Relaxed structures: Fm-3m CoSi2(111) on Fm-3m CaO(100)

7 cells of CoSi2(111) on 8 of CaO(100), with [1-21] along [011]; the film is strained by +4.3% and +3.2% in the plane and −2.1% along its normal. The learned potential PET-MAD placed the film on the substrate, for up to three pairs of terminations. DFT then relaxed up to 6 Å on each side of the interface, with the rest of the substrate held and the rest of the film rigid, and the same atoms of each slab alone.

The interface (64 Ca, 28 Co, 64 O and 56 Si atoms), relaxed in r2SCAN+rVV10:
212
Lattice="-6.7783 0 0 -3.3892 -13.5567 0 0 0 43.2" pbc="T T F"
Ca -8.472 -11.865 6.94
Ca -5.083 -11.865 6.94
Ca -8.472 -8.476 6.94
Ca -5.083 -8.476 6.94
Ca -5.083 -5.087 6.94
Ca -1.694 -5.087 6.94
Ca -5.083 -1.698 6.94
Ca -1.694 -1.698 6.94
O -6.779 -10.171 6.971
O -3.39 -10.171 6.971
O -6.779 -6.781 6.971
O -3.39 -6.781 6.971
O -6.779 -3.392 6.971
O -3.39 -3.392 6.971
O -3.39 -0.003 6.971
O -0.001 -0.003 6.971
O -8.474 -11.862 9.316
O -5.085 -11.862 9.316
Ca -6.778 -10.169 9.306
Ca -3.389 -10.169 9.306
O -8.474 -8.473 9.316
O -5.085 -8.473 9.316
Ca -6.778 -6.779 9.306
Ca -3.389 -6.779 9.306
O -5.085 -5.084 9.316
O -1.695 -5.084 9.316
Ca -6.778 -3.39 9.306
Ca -3.389 -3.39 9.306
O -5.085 -1.695 9.316
O -1.695 -1.695 9.316
Ca -6.778 -0.001 9.306
Ca -3.389 -0.001 9.306
Ca -8.473 -11.862 11.698
Ca -5.084 -11.862 11.698
O -6.778 -10.167 11.698
O -3.389 -10.167 11.698
Ca -8.473 -8.473 11.698
Ca -5.084 -8.473 11.698
O -6.778 -6.778 11.698
O -3.389 -6.778 11.698
Ca -5.084 -5.084 11.698
Ca -1.695 -5.084 11.698
O -6.778 -3.389 11.698
O -3.389 -3.389 11.698
Ca -5.084 -1.695 11.698
Ca -1.695 -1.695 11.698
O -3.389 0 11.698
O 0 0 11.698
O -8.473 -11.862 14.094
O -5.084 -11.862 14.094
Ca -6.778 -10.167 14.094
Ca -3.389 -10.167 14.094
O -8.473 -8.473 14.094
O -5.084 -8.473 14.094
Ca -6.778 -6.778 14.094
Ca -3.389 -6.778 14.094
O -5.084 -5.084 14.094
O -1.695 -5.084 14.094
Ca -6.778 -3.389 14.094
Ca -3.389 -3.389 14.094
O -5.084 -1.695 14.094
O -1.695 -1.695 14.094
Ca -3.389 0 14.094
Ca 0 0 14.094
Ca -8.473 -11.862 16.491
Ca -5.084 -11.862 16.491
O -6.778 -10.167 16.491
O -3.389 -10.167 16.491
Ca -8.473 -8.473 16.491
Ca -5.084 -8.473 16.491
O -6.778 -6.778 16.491
O -3.389 -6.778 16.491
Ca -5.084 -5.084 16.491
Ca -1.695 -5.084 16.491
O -6.778 -3.389 16.491
O -3.389 -3.389 16.491
Ca -5.084 -1.695 16.491
Ca -1.695 -1.695 16.491
O -3.389 0 16.491
O 0 0 16.491
O -8.473 -11.862 18.887
O -5.084 -11.862 18.887
Ca -6.778 -10.167 18.887
Ca -3.389 -10.167 18.887
O -8.473 -8.473 18.887
O -5.084 -8.473 18.887
Ca -6.778 -6.778 18.887
Ca -3.389 -6.778 18.887
O -5.084 -5.084 18.887
O -1.695 -5.084 18.887
Ca -6.778 -3.389 18.887
Ca -3.389 -3.389 18.887
O -5.084 -1.695 18.887
O -1.695 -1.695 18.887
Ca -3.389 0 18.887
Ca 0 0 18.887
Ca -8.473 -11.877 21.249
Ca -1.695 -5.066 21.249
Ca -5.083 -1.689 21.236
Ca -1.694 -1.698 21.236
O -10.142 -13.523 21.262
O -6.803 -13.524 21.254
Ca -5.08 -11.871 21.266
O -6.838 -10.161 21.331
O -3.329 -10.16 21.349
Ca -8.473 -8.472 21.28
Ca -5.08 -8.472 21.292
O -6.838 -6.783 21.331
O -3.329 -6.783 21.348
Ca -5.08 -5.073 21.266
O -6.803 -3.419 21.254
O -3.364 -3.421 21.262
O -5.088 -11.864 23.479
O -5.089 -8.471 23.507
O -5.088 -5.078 23.479
O -5.089 -1.671 23.453
O -1.7 -1.714 23.453
Ca -6.715 -3.294 23.689
Ca -3.449 -3.301 23.716
Ca -3.326 -0.091 23.69
Ca -0.06 -0.084 23.716
Ca -6.67 -10.204 23.772
Ca -3.507 -10.2 23.813
Ca -6.669 -6.738 23.773
Ca -3.507 -6.742 23.813
O -8.464 -11.98 24.143
O -8.466 -8.469 24.142
O -1.685 -4.957 24.146
Si -8.399 -12.209 25.903
Si -8.382 -8.467 25.919
Si -1.622 -4.724 25.905
Si -5.035 -2.633 26.297
Si -1.645 -0.738 26.299
Si -5.019 -10.396 26.398
Si -5.019 -6.532 26.398
Co -3.876 -12.349 26.764
Co -7.237 -10.368 26.783
Co -3.845 -8.464 26.79
Co -7.237 -6.563 26.784
Co -3.876 -4.58 26.765
Co -7.285 -2.697 26.755
Co -3.895 -0.673 26.755
Si -6.173 -12.331 27.434
Si -2.682 -10.406 27.376
Si -2.683 -6.521 27.377
Si -6.175 -4.596 27.435
Si -2.743 -2.664 27.406
Si -6.131 -0.705 27.407
Si -6.147 -8.465 27.47
Si -3.903 -12.344 29.031
Si -7.304 -10.402 29.047
Si -3.915 -8.467 29.049
Si -7.304 -6.531 29.049
Si -3.904 -4.589 29.031
Si -7.295 -2.663 29.027
Si -3.906 -0.713 29.027
Co -6.164 -12.343 29.735
Co -2.787 -10.403 29.708
Co -2.788 -6.53 29.709
Co -6.165 -4.592 29.736
Co -2.773 -2.659 29.719
Co -6.16 -0.718 29.72
Co -6.174 -8.469 29.755
Si -8.416 -12.338 30.409
Si -5.03 -10.407 30.399
Si -8.424 -8.466 30.409
Si -5.031 -6.527 30.399
Si -1.639 -4.594 30.409
Si -5.025 -2.655 30.395
Si -1.634 -0.722 30.396
Si -6.101 -12.335 32.012
Si -2.712 -10.399 32.012
Si -6.101 -8.462 32.012
Si -2.712 -6.525 32.012
Si -6.101 -4.589 32.012
Si -2.712 -2.652 32.012
Si -6.101 -0.715 32.012
Co -8.356 -12.337 32.71
Co -4.967 -10.4 32.71
Co -8.356 -8.463 32.71
Co -4.967 -6.527 32.71
Co -1.578 -4.59 32.71
Co -4.967 -2.653 32.71
Co -1.578 -0.717 32.71
Si -3.83 -12.335 33.422
Si -7.22 -10.398 33.422
Si -3.83 -8.461 33.422
Si -7.22 -6.525 33.422
Si -3.83 -4.588 33.422
Si -7.22 -2.651 33.422
Si -3.83 -0.715 33.422
Si -8.36 -12.343 35.02
Si -4.971 -10.406 35.02
Si -8.36 -8.47 35.02
Si -4.971 -6.533 35.02
Si -1.581 -4.596 35.02
Si -4.971 -2.659 35.02
Si -1.581 -0.723 35.02
Co -3.837 -12.346 35.702
Co -7.226 -10.409 35.702
Co -3.837 -8.473 35.702
Co -7.226 -6.536 35.702
Co -3.837 -4.599 35.702
Co -7.226 -2.663 35.702
Co -3.837 -0.726 35.702
Si -6.093 -12.342 36.281
Si -2.704 -10.405 36.281
Si -6.093 -8.468 36.281
Si -2.704 -6.532 36.281
Si -6.093 -4.595 36.281
Si -2.704 -2.658 36.281
Si -6.093 -0.722 36.281

The strained slab of Fm-3m CoSi2(111) alone (28 Co and 56 Si atoms), relaxed in r2SCAN+rVV10:
84
Lattice="-6.7783 0 0 -3.3892 -13.5567 0 0 0 24" pbc="T T F"
Si -8.446 -12.343 6.981
Si -5.057 -10.407 6.981
Si -8.446 -8.47 6.98
Si -5.057 -6.534 6.981
Si -1.668 -4.597 6.981
Si -5.057 -2.66 6.981
Si -1.668 -0.724 6.981
Co -3.925 -12.344 7.55
Co -7.314 -10.408 7.55
Co -3.925 -8.471 7.55
Co -7.314 -6.534 7.55
Co -3.925 -4.598 7.55
Co -7.314 -2.661 7.55
Co -3.925 -0.724 7.55
Si -6.18 -12.344 8.207
Si -2.791 -10.407 8.207
Si -6.18 -8.47 8.207
Si -2.791 -6.534 8.207
Si -6.18 -4.597 8.207
Si -2.791 -2.66 8.207
Si -6.18 -0.724 8.207
Si -3.934 -12.345 9.811
Si -7.324 -10.409 9.811
Si -3.934 -8.472 9.811
Si -7.323 -6.535 9.811
Si -3.934 -4.599 9.811
Si -7.323 -2.662 9.811
Si -3.934 -0.726 9.811
Co -6.192 -12.346 10.514
Co -2.803 -10.409 10.514
Co -6.192 -8.473 10.514
Co -2.803 -6.536 10.514
Co -6.192 -4.599 10.514
Co -2.803 -2.663 10.514
Co -6.192 -0.726 10.514
Si -8.445 -12.346 11.18
Si -5.056 -10.409 11.18
Si -8.445 -8.472 11.18
Si -5.056 -6.536 11.18
Si -1.667 -4.599 11.18
Si -5.056 -2.662 11.18
Si -1.667 -0.726 11.18
Si -6.155 -12.343 12.797
Si -2.766 -10.407 12.797
Si -6.155 -8.47 12.797
Si -2.766 -6.533 12.797
Si -6.155 -4.597 12.797
Si -2.766 -2.66 12.797
Si -6.155 -0.723 12.797
Co -8.41 -12.345 13.495
Co -5.021 -10.408 13.495
Co -8.41 -8.471 13.495
Co -5.021 -6.535 13.495
Co -1.632 -4.598 13.495
Co -5.021 -2.661 13.495
Co -1.632 -0.725 13.495
Si -3.884 -12.343 14.208
Si -7.273 -10.406 14.208
Si -3.884 -8.469 14.208
Si -7.273 -6.533 14.208
Si -3.884 -4.596 14.208
Si -7.273 -2.659 14.208
Si -3.884 -0.723 14.208
Si -8.414 -12.351 15.805
Si -5.024 -10.414 15.805
Si -8.414 -8.477 15.805
Si -5.024 -6.541 15.805
Si -1.635 -4.604 15.805
Si -5.024 -2.667 15.805
Si -1.635 -0.731 15.805
Co -3.891 -12.354 16.487
Co -7.28 -10.417 16.487
Co -3.891 -8.481 16.487
Co -7.28 -6.544 16.487
Co -3.891 -4.607 16.487
Co -7.28 -2.671 16.487
Co -3.891 -0.734 16.487
Si -6.147 -12.35 17.066
Si -2.758 -10.413 17.066
Si -6.147 -8.476 17.066
Si -2.758 -6.54 17.066
Si -6.147 -4.603 17.066
Si -2.758 -2.666 17.066
Si -6.147 -0.73 17.066
